Relaxed structures from a DFT study of cyclo[CH2CH2CHCHCH] adsorbed on Al-terminated θ-CuAl2(001)

They can include metastable forms and reference structures, such as a clean host or a free molecule. Learned potentials proposed many of the starting structures, and made any amorphous part.

A slab (Al64C5Cu24H7), relaxed in rev-vdW-DF2 with the first 48 atoms held:
100
Lattice="12.0884 0 0 0 12.0884 0 0 0 25" pbc="T T F"
Al 3.979 0.957 6
Al 10.023 0.957 6
Al 0.957 2.065 6
Al 7.001 2.065 6
Al 5.088 3.979 6
Al 11.132 3.979 6
Al 2.065 5.088 6
Al 8.11 5.088 6
Al 3.979 7.001 6
Al 10.023 7.001 6
Al 0.957 8.11 6
Al 7.001 8.11 6
Al 5.088 10.023 6
Al 11.132 10.023 6
Al 2.065 11.132 6
Al 8.11 11.132 6
Cu 0 0 7.218
Cu 6.044 0 7.218
Cu 3.022 3.022 7.218
Cu 9.066 3.022 7.218
Cu 0 6.044 7.218
Cu 6.044 6.044 7.218
Cu 3.022 9.066 7.218
Cu 9.066 9.066 7.218
Al 2.065 0.957 8.435
Al 8.11 0.957 8.435
Al 5.088 2.065 8.435
Al 11.132 2.065 8.435
Al 0.957 3.979 8.435
Al 7.001 3.979 8.435
Al 3.979 5.088 8.435
Al 10.023 5.088 8.435
Al 2.065 7.001 8.435
Al 8.11 7.001 8.435
Al 5.088 8.11 8.435
Al 11.132 8.11 8.435
Al 0.957 10.023 8.435
Al 7.001 10.023 8.435
Al 3.979 11.132 8.435
Al 10.023 11.132 8.435
Cu 0 0 9.653
Cu 6.044 0 9.653
Cu 3.022 3.022 9.653
Cu 9.066 3.022 9.653
Cu 0 6.044 9.653
Cu 6.044 6.044 9.653
Cu 3.022 9.066 9.653
Cu 9.066 9.066 9.653
Al 3.98 0.925 10.811
Al 7.033 2.039 10.822
Al 0.957 2.071 10.831
Al 5.125 3.949 10.809
Al 11.149 3.977 10.81
Al 2.092 5.11 10.803
Al 8.121 5.102 10.797
Al 10.006 6.99 10.801
Al 0.932 8.146 10.814
Al 6.988 8.141 10.819
Al 5.104 10.027 10.809
Al 11.111 10.048 10.816
Al 2.075 11.139 10.813
Al 9.981 0.92 10.876
Al 3.986 7.012 10.851
Al 8.111 11.121 10.957
Cu 12.069 0.022 12.144
Cu 3.035 3.001 12.121
Cu 9.078 3.025 12.109
Cu 6.028 6.061 12.127
Cu 12.082 6.068 12.114
Cu 3.012 9.061 12.123
Cu 9.051 9.052 12.096
Cu 6.084 12.076 12.145
Al 2.164 0.857 13.083
Al 5.102 2.098 13.089
Al 11.234 2.19 13.055
Al 0.993 4.023 13.127
Al 6.982 4.007 13.09
Al 3.939 5.104 13.098
Al 9.999 5.123 13.104
Al 2.093 6.961 13.095
Al 8.128 6.971 13.102
Al 11.14 8.139 13.092
Al 5.209 8.273 13.062
Al 0.929 10.008 13.101
Al 4.034 11.08 13.163
Al 10.18 10.954 13.286
Al 7.805 1.309 13.396
Al 7.106 10.09 13.447
C 9.211 11.416 15.007
C 8.65 0.759 15.133
C 7.953 10.543 15.224
H 9.446 1.506 15.317
H 8.223 9.568 15.665
H 5.997 11.491 15.702
H 9.952 11.241 15.82
C 7.002 11.361 16.148
C 7.685 0.645 16.329
H 6.963 1.475 16.404
H 6.843 10.859 17.115
H 8.277 0.643 17.264

A slab (Al64C5Cu24H7), relaxed in rev-vdW-DF2 with the first 48 atoms held:
100
Lattice="12.0884 0 0 0 12.0884 0 0 0 25" pbc="T T F"
Al 3.979 0.957 6
Al 10.023 0.957 6
Al 0.957 2.065 6
Al 7.001 2.065 6
Al 5.088 3.979 6
Al 11.132 3.979 6
Al 2.065 5.088 6
Al 8.11 5.088 6
Al 3.979 7.001 6
Al 10.023 7.001 6
Al 0.957 8.11 6
Al 7.001 8.11 6
Al 5.088 10.023 6
Al 11.132 10.023 6
Al 2.065 11.132 6
Al 8.11 11.132 6
Cu 0 0 7.218
Cu 6.044 0 7.218
Cu 3.022 3.022 7.218
Cu 9.066 3.022 7.218
Cu 0 6.044 7.218
Cu 6.044 6.044 7.218
Cu 3.022 9.066 7.218
Cu 9.066 9.066 7.218
Al 2.065 0.957 8.435
Al 8.11 0.957 8.435
Al 5.088 2.065 8.435
Al 11.132 2.065 8.435
Al 0.957 3.979 8.435
Al 7.001 3.979 8.435
Al 3.979 5.088 8.435
Al 10.023 5.088 8.435
Al 2.065 7.001 8.435
Al 8.11 7.001 8.435
Al 5.088 8.11 8.435
Al 11.132 8.11 8.435
Al 0.957 10.023 8.435
Al 7.001 10.023 8.435
Al 3.979 11.132 8.435
Al 10.023 11.132 8.435
Cu 0 0 9.653
Cu 6.044 0 9.653
Cu 3.022 3.022 9.653
Cu 9.066 3.022 9.653
Cu 0 6.044 9.653
Cu 6.044 6.044 9.653
Cu 3.022 9.066 9.653
Cu 9.066 9.066 9.653
Al 3.992 0.966 10.802
Al 10.013 0.959 10.829
Al 0.94 2.097 10.797
Al 11.138 3.979 10.813
Al 2.091 5.087 10.795
Al 8.091 5.064 10.818
Al 3.982 6.976 10.795
Al 10.009 6.972 10.801
Al 6.969 8.127 10.79
Al 5.087 10.014 10.809
Al 11.154 10.003 10.809
Al 2.09 11.142 10.806
Al 8.115 11.147 10.825
Al 6.958 2.107 10.866
Al 0.969 8.099 10.87
Al 5.084 3.982 10.965
Cu 0.001 0.011 12.111
Cu 6.046 0.009 12.133
Cu 3.03 3.03 12.111
Cu 6.045 6.032 12.11
Cu 0.041 6.061 12.135
Cu 3.009 9.031 12.137
Cu 9.061 9.077 12.107
Cu 9.048 3.028 12.151
Al 2.063 0.921 13.066
Al 8.178 0.89 13.084
Al 11.202 2.129 13.094
Al 0.984 3.992 13.137
Al 10.054 5.146 13.093
Al 2.313 6.759 13.057
Al 8.153 7.025 13.055
Al 5.074 8.074 13.139
Al 11.15 8.152 13.103
Al 6.932 9.949 13.086
Al 0.915 10.004 13.106
Al 3.934 11.115 13.09
Al 10.025 11.14 13.114
Al 4.793 1.767 13.345
Al 7.362 4.337 13.424
Al 4.177 4.886 13.542
C 5.028 2.491 15.204
C 5.063 4.041 15.183
H 6.941 1.36 15.277
C 6.569 4.339 15.279
H 6.759 5.376 15.613
H 4.117 2.132 15.716
C 6.318 2.015 15.928
H 4.546 4.444 16.081
H 8.191 3.15 16.235
C 7.099 3.297 16.274
H 6.096 1.407 16.82
H 6.849 3.617 17.302
